Relaxed structures from a DFT study of these cases:
- (benzene)(1,3-cyclohexadiene)ruthenium adsorbed on a full inhibitor layer of bis(dimethylamino)dimethylsilane (bound by SiMe2(NMe2)2 + H* → SiC4H12N* + C2H7N; 0.7 per nm²) on methylated amorphous SiO2 (a model of SiOCH), with 2.8 Si-CH3 and 1.4 OH per nm²
- the reaction O-H* + Ru(C6H6)(chd) → O-Ru(C6H6)(chd·H)* (Ru(C6H6)(chd) = (benzene)(1,3-cyclohexadiene)ruthenium) at a full inhibitor layer of bis(dimethylamino)dimethylsilane (bound by SiMe2(NMe2)2 + H* → SiC4H12N* + C2H7N; 0.7 per nm²) on methylated amorphous SiO2 (a model of SiOCH), with 2.8 Si-CH3 and 1.4 OH per nm²
- the reaction [C4H12NSi]* + Ru(C6H6)(chd) → [C4H12NSi]Ru(C6H6)* + chd (Ru(C6H6)(chd) = (benzene)(1,3-cyclohexadiene)ruthenium) at a full inhibitor layer of bis(dimethylamino)dimethylsilane (bound by SiMe2(NMe2)2 + H* → SiC4H12N* + C2H7N; 0.7 per nm²) on methylated amorphous SiO2 (a model of SiOCH), with 2.8 Si-CH3 and 1.4 OH per nm²

They can include metastable forms and reference structures, such as a clean host or a free molecule. Learned potentials proposed many of the starting structures, and made any amorphous part.

A slab (C20H45NO56RuSi30), relaxed in r2SCAN+rVV10 with the first 34 atoms held:
153
Lattice="12.0481 0 0 -0.1842 12.0409 0 0 0 30" pbc="T T F"
H 6.495 8.504 6
H 1.397 2.37 6.221
H 5.891 4.253 6.189
H 11.44 11.547 6.236
O 0.269 11.591 6.618
O 0.771 2.226 6.933
O 8.161 3.645 7.092
H 10.633 4.226 7.212
Si 6.606 3.958 7.436
Si 6.571 8.685 7.449
Si 0.771 0.764 7.654
O 7.192 10.182 7.744
H 2.94 4.14 7.884
Si 9.444 3.98 8.027
O 5.941 2.668 8.148
O 7.549 7.546 8.092
O 5.076 8.57 8.086
O 2.237 0.405 8.21
O 6.488 5.182 8.481
O 9.145 0.083 8.704
O 11.695 0.874 8.784
O 9.067 5.368 8.81
O 3.884 10.753 8.875
O 9.703 2.679 8.951
Si 7.654 6.183 8.968
Si 7.948 10.878 9.001
Si 3.326 0.06 9.346
Si 10.2 1.178 9.301
Si 4.285 9.267 9.312
O 8.806 9.659 9.647
O 2.968 8.441 9.835
O 6.863 11.426 10.101
O 5.329 9.28 10.562
O 2.308 11.819 10.685
Si 3.016 4.301 9.33
O 3.018 5.895 9.467
O 4.474 1.164 9.663
Si 5.367 2.515 9.669
O 4.382 3.744 9.99
O 1.801 3.607 10.153
O 7.299 6.472 10.511
Si 2.855 7.023 10.581
O 6.537 2.635 10.807
O 10.328 1.087 10.903
Si 9.204 9.482 11.214
O 1.416 6.785 11.296
O 10.681 10.032 11.483
O 11.733 3.259 11.55
O 4.138 7.034 11.586
Si 1.304 3.315 11.669
O 9.018 7.969 11.72
Si 7.094 11.468 11.714
Si 10.471 2.33 11.929
O 9.045 3.155 11.871
Si 7.671 7.093 11.949
Si 4.97 8.405 11.921
Si 7.579 2.416 12.034
Si 2.011 0.295 12.135
O 7.932 0.851 12.05
O 8.179 10.355 12.098
O 1.977 1.929 12.21
O 0.321 11.836 12.338
O 6.411 7.972 12.52
O 1.699 4.568 12.654
O 5.869 11.267 12.749
Si 1.168 6.115 12.758
Si 11.44 10.608 12.787
O 3.973 9.247 12.872
O 7.988 5.948 13.015
O 0.288 9.354 13.272
O 2.752 11.622 13.257
O 10.762 1.81 13.416
O 11.71 6.115 13.359
O 7.068 2.756 13.536
H 9.249 3.893 13.708
O 1.935 7.168 13.75
O 10.415 11.233 13.895
Si 3.351 10.284 13.96
Si 1.132 8.481 14.343
Si 5.967 11.246 14.414
Si 10.312 0.695 14.5
Si 8.512 5.762 14.549
O 9.21 4.283 14.591
H 8.276 10.366 14.719
O 8.751 0.975 14.792
H 7.043 9.111 14.754
O 6.203 0.731 14.937
Si 7.374 1.855 14.901
Si 11.284 6.487 14.926
O 9.7 6.833 14.901
O 2.263 9.497 14.885
O 4.536 10.697 14.953
H 2.929 1.919 15.093
H 1.206 2.322 15.069
C 7.273 10.132 15.065
O 0.047 7.861 15.369
H 6.267 5.422 15.463
C 2.035 2.033 15.718
H 11.531 4.163 15.681
C 7.14 6.018 15.727
H 6.839 7.067 15.699
H 3.544 7.45 15.65
O 11.145 0.92 15.836
H 3.074 5.009 15.899
C 11.751 5.146 16.096
H 7.257 10.167 16.158
N 1.738 0.781 16.396
H 2.22 2.862 16.421
H 0.761 5.211 16.362
C 7.283 2.76 16.492
C 3.939 6.908 16.497
H 3.767 0.292 16.611
H 6.39 3.382 16.559
H 8.159 3.375 16.675
C 3.659 5.528 16.65
H 7.417 5.788 16.756
H 0.067 10.15 16.916
H 11.178 5.253 17.022
Si 0.151 0.584 17.05
C 2.857 0.337 17.215
H 7.216 2.002 17.278
H 4.806 8.663 17.406
C 4.673 7.59 17.491
C 11.763 10.887 17.64
H 2.486 11.376 17.605
C 4.203 4.813 17.749
H 0.41 7.406 17.784
H 10.696 10.709 17.799
H 3.992 3.757 17.872
H 11.912 2.841 18.001
H 3.056 1.009 18.069
C 11.829 1.823 18.39
Ru 3.027 6.561 18.526
H 2.016 9.174 18.543
C 5.203 6.894 18.612
H 0.218 10.691 18.588
C 4.956 5.502 18.728
C 1.024 7.279 18.668
H 10.818 1.702 18.789
H 0.598 5.148 19.026
H 0.481 1.727 19.224
C 1.915 8.285 19.163
C 1.131 6.034 19.353
H 5.764 7.418 19.373
H 5.308 4.969 19.603
C 2.104 6.035 20.404
C 2.049 8.523 20.653
H 2.356 5.062 20.821
H 2.934 9.138 20.838
H 1.191 9.104 21.019
C 2.159 7.184 21.392
H 3.098 7.128 21.949
H 1.356 7.077 22.134

A slab (C20H45NO56RuSi30), relaxed in r2SCAN+rVV10 with the first 34 atoms held:
153
Lattice="12.0481 0 0 -0.1842 12.0409 0 0 0 30" pbc="T T F"
H 6.495 8.504 6
H 1.397 2.37 6.221
H 5.891 4.253 6.189
H 11.44 11.547 6.236
O 0.269 11.591 6.618
O 0.771 2.226 6.933
O 8.161 3.645 7.092
H 10.633 4.226 7.212
Si 6.606 3.958 7.436
Si 6.571 8.685 7.449
Si 0.771 0.764 7.654
O 7.192 10.182 7.744
H 2.94 4.14 7.884
Si 9.444 3.98 8.027
O 5.941 2.668 8.148
O 7.549 7.546 8.092
O 5.076 8.57 8.086
O 2.237 0.405 8.21
O 6.488 5.182 8.481
O 9.145 0.083 8.704
O 11.695 0.874 8.784
O 9.067 5.368 8.81
O 3.884 10.753 8.875
O 9.703 2.679 8.951
Si 7.654 6.183 8.968
Si 7.948 10.878 9.001
Si 3.326 0.06 9.346
Si 10.2 1.178 9.301
Si 4.285 9.267 9.312
O 8.806 9.659 9.647
O 2.968 8.441 9.835
O 6.863 11.426 10.101
O 5.329 9.28 10.562
O 2.308 11.819 10.685
Si 3.014 4.301 9.33
O 3.019 5.896 9.466
O 4.474 1.163 9.662
Si 5.366 2.515 9.669
O 4.379 3.742 9.991
O 1.795 3.612 10.15
O 7.302 6.471 10.513
Si 2.854 7.024 10.58
O 6.536 2.634 10.808
O 10.327 1.087 10.904
Si 9.206 9.483 11.213
O 1.415 6.787 11.293
O 10.684 10.032 11.481
O 11.729 3.259 11.554
O 4.138 7.033 11.585
Si 1.3 3.317 11.665
O 9.02 7.97 11.718
Si 7.094 11.467 11.714
Si 10.468 2.327 11.933
O 9.043 3.153 11.876
Si 7.675 7.093 11.95
Si 4.971 8.403 11.92
Si 7.577 2.415 12.036
Si 2.01 0.296 12.133
O 7.93 0.85 12.053
O 8.181 10.355 12.097
O 1.975 1.931 12.2
O 0.322 11.834 12.343
O 6.411 7.97 12.519
O 1.694 4.57 12.651
O 5.87 11.263 12.75
Si 1.165 6.118 12.756
Si 11.439 10.605 12.788
O 3.973 9.25 12.867
O 8.002 5.954 13.019
O 0.282 9.35 13.279
O 2.755 11.627 13.254
O 10.761 1.806 13.421
O 11.707 6.125 13.358
O 7.064 2.755 13.537
H 9.235 3.892 13.724
O 1.938 7.168 13.746
O 10.409 11.23 13.892
Si 3.352 10.287 13.953
Si 1.136 8.478 14.345
Si 5.967 11.243 14.415
Si 10.309 0.689 14.504
O 9.197 4.284 14.606
Si 8.51 5.769 14.559
H 8.275 10.357 14.722
O 8.75 0.981 14.799
H 7.037 9.107 14.752
O 6.203 0.728 14.936
Si 7.37 1.856 14.903
H 1.107 2.32 14.945
Si 11.293 6.486 14.931
O 9.707 6.827 14.924
O 2.265 9.501 14.88
H 2.849 2.011 14.952
O 4.534 10.698 14.951
C 7.27 10.126 15.066
H 6.252 5.439 15.427
O 0.06 7.856 15.38
C 1.963 2.11 15.589
H 11.509 4.161 15.694
C 7.12 6.032 15.715
H 3.177 6.168 15.718
H 6.82 7.081 15.691
O 11.141 0.892 15.844
C 11.789 5.14 16.081
H 2.116 2.986 16.241
H 7.252 10.156 16.159
N 1.749 0.883 16.338
H 0.82 5.171 16.256
H 3.933 8.452 16.421
H 3.8 0.472 16.508
C 7.26 2.765 16.491
H 6.364 3.385 16.544
C 3.786 6.29 16.605
H 8.132 3.385 16.684
H 7.373 5.791 16.748
H 0.393 10.19 16.937
Si 0.192 0.6 17.029
C 4.211 7.583 17.003
C 2.911 0.535 17.142
H 11.304 5.275 17.051
H 3.7 4.201 17.16
H 7.186 2.011 17.279
C 4.095 5.176 17.417
C -0.108 10.884 17.614
H 2.588 11.6 17.613
H 10.892 10.58 17.688
H 3.116 1.274 17.935
H 11.796 2.819 18.021
H 0.473 7.247 18.011
C 5.032 7.734 18.151
C 11.82 1.793 18.397
H 5.353 8.721 18.461
C 4.9 5.318 18.584
H 0.33 10.763 18.607
H 0.998 4.86 18.679
Ru 3.159 6.682 18.733
H 10.84 1.576 18.83
C 5.366 6.604 18.937
C 1.059 6.998 18.89
H 0.507 1.752 19.205
H 5.134 4.458 19.198
C 1.347 5.663 19.324
H 1.717 9.044 19.336
C 1.752 8.001 19.626
H 5.937 6.736 19.848
C 2.602 7.483 20.657
C 1.349 5.324 20.802
H 1.828 4.351 20.941
H 3.289 8.195 21.11
H 0.317 5.211 21.161
C 2.091 6.407 21.594
H 2.935 5.976 22.137
H 1.436 6.856 22.353

A slab (C20H45NO56RuSi30), relaxed in r2SCAN+rVV10 with the first 34 atoms held:
153
Lattice="12.0481 0 0 -0.1842 12.0409 0 0 0 30" pbc="T T F"
H 6.495 8.504 6
H 1.397 2.37 6.221
H 5.891 4.253 6.189
H 11.44 11.547 6.236
O 0.269 11.591 6.618
O 0.771 2.226 6.933
O 8.161 3.645 7.092
H 10.633 4.226 7.212
Si 6.606 3.958 7.436
Si 6.571 8.685 7.449
Si 0.771 0.764 7.654
O 7.192 10.182 7.744
H 2.94 4.14 7.884
Si 9.444 3.98 8.027
O 5.941 2.668 8.148
O 7.549 7.546 8.092
O 5.076 8.57 8.086
O 2.237 0.405 8.21
O 6.488 5.182 8.481
O 9.145 0.083 8.704
O 11.695 0.874 8.784
O 9.067 5.368 8.81
O 3.884 10.753 8.875
O 9.703 2.679 8.951
Si 7.654 6.183 8.968
Si 7.948 10.878 9.001
Si 3.326 0.06 9.346
Si 10.2 1.178 9.301
Si 4.285 9.267 9.312
O 8.806 9.659 9.647
O 2.968 8.441 9.835
O 6.863 11.426 10.101
O 5.329 9.28 10.562
O 2.308 11.819 10.685
Si 3.017 4.298 9.33
O 3.02 5.893 9.463
O 4.473 1.163 9.662
Si 5.366 2.514 9.669
O 4.383 3.744 9.99
O 1.803 3.601 10.15
O 7.304 6.466 10.515
Si 2.852 7.022 10.576
O 6.536 2.63 10.807
O 10.325 1.087 10.903
Si 9.202 9.483 11.214
O 1.407 6.782 11.276
O 11.729 3.259 11.541
O 10.678 10.032 11.491
O 4.134 7.032 11.583
Si 1.301 3.313 11.665
O 9.018 7.969 11.718
Si 7.093 11.47 11.714
Si 10.465 2.335 11.925
O 9.04 3.159 11.865
Si 4.97 8.4 11.918
Si 7.578 2.416 12.034
Si 7.675 7.09 11.951
Si 2.005 0.293 12.133
O 7.933 0.851 12.056
O 8.175 10.354 12.098
O 1.972 1.929 12.214
O 0.313 11.839 12.334
O 6.409 7.964 12.517
O 1.689 4.571 12.645
Si 1.155 6.117 12.74
O 5.864 11.272 12.745
Si 11.432 10.615 12.795
O 3.977 9.247 12.869
O 8.004 5.957 13.027
O 11.698 6.122 13.344
O 0.277 9.367 13.296
O 2.738 11.611 13.256
O 10.755 1.822 13.414
O 7.066 2.761 13.534
H 9.231 3.888 13.735
O 1.927 7.174 13.724
O 10.407 11.247 13.898
Si 3.349 10.277 13.957
Si 1.133 8.477 14.345
Si 5.963 11.252 14.409
Si 10.311 0.71 14.503
O 9.185 4.279 14.617
Si 8.508 5.768 14.567
H 7.039 9.115 14.733
H 8.271 10.372 14.728
O 8.753 0.997 14.811
O 6.205 0.734 14.932
Si 7.368 1.866 14.904
Si 11.299 6.469 14.924
O 9.715 6.813 14.936
O 2.277 9.477 14.888
O 4.53 10.708 14.947
C 7.264 10.132 15.06
H 3.053 1.576 15.337
H 1.387 2.172 15.267
H 6.246 5.463 15.435
O 0.063 7.84 15.378
H 11.56 4.132 15.641
H 3.222 6.741 15.614
C 7.12 6.045 15.725
H 6.832 7.098 15.705
O 11.165 0.934 15.826
C 2.151 1.76 15.931
C 11.815 5.109 16.052
H 0.843 5.16 16.243
H 7.235 10.151 16.153
N 1.688 0.519 16.534
C 7.243 2.776 16.49
H 6.352 3.405 16.529
C 3.765 6.621 16.542
H 3.53 4.463 16.6
H 2.396 2.527 16.686
H 8.117 3.387 16.695
H 7.372 5.798 16.757
H 4.091 8.745 16.82
H 3.449 11.832 16.824
H 11.778 10.03 16.868
H 11.311 5.211 17.016
Si 0.054 0.459 17.09
C 3.946 5.332 17.096
C 4.279 7.754 17.215
H 7.148 2.023 17.277
C 2.523 11.967 17.387
C 11.472 10.775 17.606
H 10.387 10.7 17.72
H 2.202 10.983 17.734
H 0.394 7.385 17.921
H 11.985 2.707 18.087
H 2.94 0.546 18.27
C 4.641 5.182 18.32
C 11.76 1.697 18.439
C 5.027 7.598 18.418
H -0.132 10.497 18.564
H 10.711 1.68 18.745
Ru 3.033 6.645 18.667
H 4.731 4.203 18.774
C 0.983 7.205 18.813
H 0.712 5.022 18.914
H 5.407 8.47 18.935
C 5.209 6.317 18.969
H 1.823 9.171 18.952
H 0.321 1.509 19.326
C 1.162 5.901 19.361
C 1.774 8.209 19.458
H 5.732 6.198 19.909
C 2.095 5.849 20.446
H 2.402 4.855 20.762
C 1.842 8.281 20.97
H 2.67 8.935 21.258
H 0.93 8.751 21.363
C 2.033 6.878 21.557
H 2.955 6.827 22.14
H 1.218 6.629 22.25

A slab (C8H31NO56Si30), relaxed in r2SCAN+rVV10 with the first 34 atoms held:
126
Lattice="12.0481 0 0 -0.1842 12.0409 0 0 0 27.5" pbc="T T F"
H 6.495 8.504 6
H 1.397 2.37 6.221
H 5.891 4.253 6.189
H 11.44 11.547 6.235
O 0.269 11.591 6.618
O 0.771 2.226 6.933
O 8.161 3.645 7.092
H 10.633 4.226 7.212
Si 6.606 3.958 7.436
Si 6.571 8.685 7.449
Si 0.771 0.764 7.654
O 7.192 10.182 7.743
H 2.94 4.14 7.884
Si 9.444 3.98 8.027
O 5.941 2.668 8.148
O 7.549 7.546 8.092
O 5.076 8.57 8.086
O 2.237 0.405 8.21
O 6.488 5.182 8.481
O 9.145 0.083 8.704
O 11.695 0.874 8.784
O 9.067 5.368 8.81
O 3.884 10.753 8.875
O 9.703 2.679 8.951
Si 7.654 6.183 8.968
Si 7.948 10.878 9
Si 3.326 0.06 9.347
Si 10.2 1.178 9.301
Si 4.285 9.267 9.312
O 8.806 9.659 9.647
O 2.968 8.441 9.835
O 6.863 11.426 10.101
O 5.329 9.28 10.562
O 2.308 11.819 10.685
Si 3.013 4.301 9.33
O 3.008 5.895 9.468
O 4.473 1.164 9.662
Si 5.365 2.516 9.669
O 4.381 3.746 9.989
O 1.798 3.604 10.15
O 7.305 6.468 10.515
Si 2.849 7.024 10.582
O 6.535 2.634 10.808
O 10.324 1.088 10.904
Si 9.207 9.486 11.213
O 1.41 6.789 11.299
O 11.728 3.259 11.546
O 10.683 10.036 11.486
O 4.137 7.031 11.581
Si 1.3 3.314 11.666
O 9.019 7.972 11.72
Si 7.095 11.469 11.713
Si 10.467 2.331 11.93
O 9.041 3.156 11.875
Si 7.673 7.097 11.95
Si 4.966 8.402 11.918
Si 7.576 2.416 12.035
Si 2.014 0.294 12.136
O 7.931 0.851 12.054
O 8.182 10.357 12.097
O 1.975 1.93 12.207
O 0.324 11.835 12.344
O 6.408 7.971 12.518
O 1.688 4.569 12.651
O 5.867 11.264 12.742
Si 1.16 6.117 12.762
Si 11.442 10.609 12.792
O 3.967 9.247 12.862
O 7.996 5.965 13.03
O 0.285 9.352 13.279
O 2.758 11.622 13.256
O 10.762 1.815 13.418
O 11.701 6.118 13.37
O 7.064 2.755 13.537
H 9.218 3.895 13.736
O 1.933 7.166 13.751
O 10.419 11.238 13.9
Si 3.355 10.28 13.957
Si 1.139 8.479 14.345
Si 5.972 11.239 14.406
Si 10.317 0.7 14.505
O 9.171 4.285 14.62
Si 8.497 5.775 14.569
H 7.067 9.113 14.729
H 8.288 10.377 14.704
O 8.757 0.987 14.804
O 6.208 0.723 14.931
Si 7.372 1.853 14.9
H 2.852 2.058 14.939
Si 11.291 6.493 14.941
O 9.7 6.821 14.946
O 2.266 9.499 14.885
O 4.546 10.687 14.945
C 7.288 10.132 15.049
H 1.139 2.471 15.077
H 6.234 5.441 15.434
O 0.056 7.864 15.38
C 2.019 2.157 15.643
C 7.095 6.043 15.725
H 6.797 7.093 15.691
O 11.15 0.921 15.843
H 11.367 4.199 15.826
H 0.838 5.071 16.115
C 11.797 5.161 16.103
H 7.271 10.159 16.141
N 1.772 0.885 16.304
H 3.824 0.475 16.413
H 2.276 2.961 16.352
C 7.25 2.753 16.493
H 6.33 3.335 16.555
H 8.1 3.402 16.682
H 7.357 5.805 16.756
H 0.233 10.189 16.805
Si 0.22 0.61 17.006
C 2.939 0.438 17.052
H 11.477 5.407 17.118
H 7.21 1.992 17.277
H 2.629 11.445 17.378
C -0.103 10.89 17.57
H 10.902 10.658 17.799
H 3.144 1.062 17.938
H 11.916 2.825 18.041
C 11.882 1.792 18.394
H 0.48 10.701 18.474
H 10.887 1.615 18.811
H 0.557 1.693 19.208

A slab (C20H45NO56RuSi30), relaxed in r2SCAN+rVV10 with the first 34 atoms held:
153
Lattice="12.0481 0 0 -0.1842 12.0409 0 0 0 30" pbc="T T F"
H 6.495 8.504 6
H 1.397 2.37 6.221
H 5.891 4.253 6.189
H 11.44 11.547 6.235
O 0.269 11.591 6.618
O 0.771 2.226 6.933
O 8.161 3.645 7.092
H 10.633 4.226 7.212
Si 6.606 3.958 7.436
Si 6.571 8.685 7.449
Si 0.771 0.764 7.654
O 7.192 10.182 7.744
H 2.94 4.14 7.884
Si 9.444 3.98 8.027
O 5.941 2.668 8.148
O 7.549 7.546 8.092
O 5.076 8.57 8.086
O 2.237 0.405 8.21
O 6.488 5.182 8.481
O 9.145 0.083 8.704
O 11.695 0.874 8.784
O 9.067 5.368 8.81
O 3.884 10.753 8.875
O 9.703 2.679 8.951
Si 7.654 6.183 8.968
Si 7.948 10.878 9.001
Si 3.326 0.06 9.346
Si 10.2 1.178 9.301
Si 4.285 9.267 9.312
O 8.806 9.659 9.647
O 2.968 8.441 9.835
O 6.863 11.426 10.101
O 5.329 9.28 10.562
O 2.308 11.819 10.685
Si 3.022 4.287 9.322
O 3.053 5.883 9.452
O 4.475 1.159 9.664
Si 5.365 2.513 9.661
O 4.379 3.736 9.996
O 1.806 3.56 10.113
O 7.321 6.367 10.554
Si 2.862 7.014 10.555
O 6.544 2.657 10.771
O 10.365 1.105 10.901
O 1.402 6.755 11.215
Si 9.185 9.461 11.207
O 10.672 9.969 11.507
Si 1.326 3.289 11.639
O 11.758 3.282 11.56
O 4.119 7.047 11.595
O 9 7.932 11.624
O 9.066 3.202 11.742
Si 7.109 11.499 11.729
Si 10.468 2.378 11.906
Si 4.987 8.399 11.917
O 7.963 0.89 11.978
Si 7.628 2.464 11.956
Si 7.697 7.033 11.985
Si 1.963 0.265 12.118
O 8.168 10.35 12.096
O 1.951 1.895 12.214
O 0.281 11.785 12.306
O 6.416 7.936 12.5
O 1.805 4.545 12.58
Si 1.203 6.065 12.669
Si 11.416 10.565 12.805
O 4.055 9.269 12.916
O 5.936 11.356 12.852
O 8.079 6.086 13.23
O 2.662 11.558 13.243
O 11.756 5.981 13.278
O 10.711 1.847 13.406
O 0.228 9.317 13.375
O 7.125 2.826 13.453
O 1.949 7.14 13.649
H 10.073 8.312 13.862
O 10.403 11.231 13.89
H 8.497 9.062 14.03
Si 3.312 10.265 13.965
H 5.284 5.202 14.198
Si 1.114 8.37 14.347
Si 10.254 0.691 14.439
C 9.191 8.376 14.499
Si 5.872 11.435 14.517
H 4.738 7.597 14.588
O 8.666 0.876 14.655
Si 8.554 6.654 14.742
Si 7.423 1.937 14.808
Si 11.519 6.084 14.92
O 2.266 9.394 14.874
O 6.125 0.959 14.978
O 4.408 10.873 14.965
C 4.78 5.487 15.114
O 9.951 5.86 15.175
H 1.442 1.856 15.345
C 4.485 6.867 15.34
O 0.091 7.588 15.352
H 6.8 9.339 15.4
H 8.061 10.589 15.392
H 9.507 8.802 15.452
C 7.003 10.404 15.528
H 3.028 1.112 15.579
H 0.022 3.796 15.57
H 1.477 4.811 15.614
O 11.035 0.947 15.815
C 0.406 4.785 15.831
H 4.779 3.483 15.924
O 7.473 6.455 15.857
C 2.095 1.386 16.082
H 8.807 3.411 16.09
C 4.544 4.525 16.099
C 7.796 3.015 16.231
H 7.134 3.873 16.338
C 3.89 7.276 16.545
N 1.461 0.199 16.637
H 11.327 9.888 16.648
H 6.739 10.656 16.562
H 3.65 8.319 16.706
H 2.339 2.141 16.851
H 0.28 4.921 16.909
Ru 5.783 6.221 17.021
H 3.097 11.264 17.008
Si 11.841 0.273 17.077
H 8.173 8.277 17.141
H 7.791 2.44 17.159
H 8.835 5.39 17.334
C 4.089 4.968 17.378
H 9.924 10.615 17.435
C 11.018 10.6 17.417
C 2.169 11.514 17.529
C 3.69 6.323 17.572
H 1.706 10.58 17.853
H 3.986 4.258 18.191
C 7.997 8.093 18.2
H 11.824 2.43 18.274
H 2.621 0.054 18.429
C 8.566 5.604 18.366
H 9.979 7.245 18.374
C 6.559 7.692 18.441
H 11.349 10.216 18.385
C 11.522 1.409 18.52
H 3.311 6.639 18.537
C 7.092 5.368 18.607
H 5.861 8.504 18.632
C 8.967 7.035 18.732
H 8.178 9.042 18.718
H 10.461 1.434 18.781
H 6.806 4.365 18.915
H 9.126 4.899 18.992
C 6.282 6.44 19.061
H 0.029 1.099 19.409
H 5.422 6.285 19.705
H 8.988 7.115 19.825

A slab (C20H45NO56RuSi30), relaxed in r2SCAN+rVV10 with the first 34 atoms held:
153
Lattice="12.0481 0 0 -0.1842 12.0409 0 0 0 30" pbc="T T F"
H 6.495 8.504 6
H 1.397 2.37 6.221
H 5.891 4.253 6.189
H 11.44 11.547 6.235
O 0.269 11.591 6.618
O 0.771 2.226 6.933
O 8.161 3.645 7.092
H 10.633 4.226 7.212
Si 6.606 3.958 7.436
Si 6.571 8.685 7.449
Si 0.771 0.764 7.654
O 7.192 10.182 7.744
H 2.94 4.14 7.884
Si 9.444 3.98 8.027
O 5.941 2.668 8.148
O 7.549 7.546 8.092
O 5.076 8.57 8.086
O 2.237 0.405 8.21
O 6.488 5.182 8.481
O 9.145 0.083 8.704
O 11.695 0.874 8.784
O 9.067 5.368 8.81
O 3.884 10.753 8.875
O 9.703 2.679 8.951
Si 7.654 6.183 8.968
Si 7.948 10.878 9.001
Si 3.326 0.06 9.346
Si 10.2 1.178 9.301
Si 4.285 9.267 9.312
O 8.806 9.659 9.647
O 2.968 8.441 9.835
O 6.863 11.426 10.101
O 5.329 9.28 10.562
O 2.308 11.819 10.685
Si 3.022 4.286 9.322
O 3.053 5.883 9.452
O 4.475 1.159 9.664
Si 5.365 2.513 9.662
O 4.38 3.736 9.996
O 1.806 3.559 10.114
O 7.323 6.366 10.554
Si 2.863 7.014 10.555
O 6.544 2.656 10.772
O 10.366 1.105 10.901
O 1.403 6.756 11.214
Si 9.184 9.461 11.207
O 10.67 9.971 11.505
Si 1.327 3.288 11.639
O 11.758 3.281 11.561
O 4.12 7.046 11.594
O 9.001 7.931 11.626
O 9.066 3.202 11.743
Si 7.108 11.499 11.73
Si 10.468 2.377 11.907
Si 4.989 8.398 11.917
O 7.964 0.889 11.978
Si 7.629 2.463 11.957
Si 7.7 7.03 11.986
Si 1.963 0.264 12.119
O 8.166 10.348 12.096
O 1.951 1.895 12.216
O 0.282 11.784 12.308
O 6.419 7.935 12.499
O 1.805 4.545 12.579
Si 1.203 6.065 12.668
Si 11.416 10.564 12.804
O 4.061 9.263 12.924
O 5.935 11.359 12.854
O 8.079 6.082 13.23
O 2.664 11.556 13.241
O 11.755 5.982 13.275
O 10.709 1.845 13.406
O 0.223 9.313 13.372
O 7.127 2.823 13.454
O 1.948 7.14 13.648
H 10.068 8.308 13.87
O 10.403 11.228 13.89
H 8.489 9.053 14.033
Si 3.314 10.263 13.965
H 5.312 4.952 14.284
Si 1.111 8.369 14.345
Si 10.255 0.688 14.439
H 4.782 7.372 14.484
C 9.184 8.369 14.505
Si 5.869 11.437 14.519
O 8.666 0.869 14.654
Si 8.553 6.644 14.745
Si 7.426 1.934 14.809
Si 11.52 6.081 14.918
O 2.263 9.395 14.87
O 6.127 0.96 14.983
O 4.405 10.876 14.967
C 4.801 5.311 15.171
O 9.953 5.854 15.175
C 4.507 6.706 15.286
O 0.091 7.587 15.352
H 6.788 9.338 15.401
H 8.057 10.58 15.387
H 1.467 1.857 15.46
H 9.497 8.796 15.458
C 6.998 10.402 15.528
H 3.022 1.037 15.646
H 0.028 3.793 15.552
H 1.482 4.809 15.605
O 11.038 0.948 15.813
C 0.412 4.78 15.822
O 7.472 6.437 15.859
H 4.771 3.377 16.135
H 8.828 3.398 16.084
C 2.108 1.332 16.171
C 7.813 3.013 16.229
C 4.542 4.432 16.223
H 7.161 3.877 16.339
C 3.905 7.216 16.444
H 3.67 8.269 16.52
H 6.74 10.656 16.562
N 1.429 0.156 16.693
H 11.253 9.889 16.701
H 0.285 4.907 16.901
H 2.394 2.047 16.963
Ru 5.787 6.181 17.032
H 3.023 11.137 17.033
Si 11.804 0.273 17.1
H 8.148 8.275 17.134
H 7.807 2.438 17.159
H 8.847 5.402 17.354
H 9.844 10.657 17.436
C 4.077 4.976 17.458
C 3.703 6.349 17.548
C 10.938 10.62 17.45
C 2.106 11.411 17.563
H 1.605 10.489 17.863
C 7.972 8.099 18.194
H 11.82 2.449 18.261
H 3.96 4.332 18.323
C 8.574 5.621 18.385
H 9.965 7.282 18.386
C 6.538 7.681 18.435
H 11.233 10.244 18.433
C 11.476 1.443 18.515
H 3.321 6.745 18.482
H 2.4 11.957 18.476
C 7.103 5.367 18.627
H 5.827 8.485 18.612
H 10.408 1.508 18.737
C 8.954 7.061 18.74
H 8.137 9.056 18.703
H 6.831 4.363 18.943
H 9.144 4.929 19.017
C 6.277 6.432 19.069
H 11.99 1.132 19.428
H 5.417 6.271 19.712
H 8.967 7.15 19.833
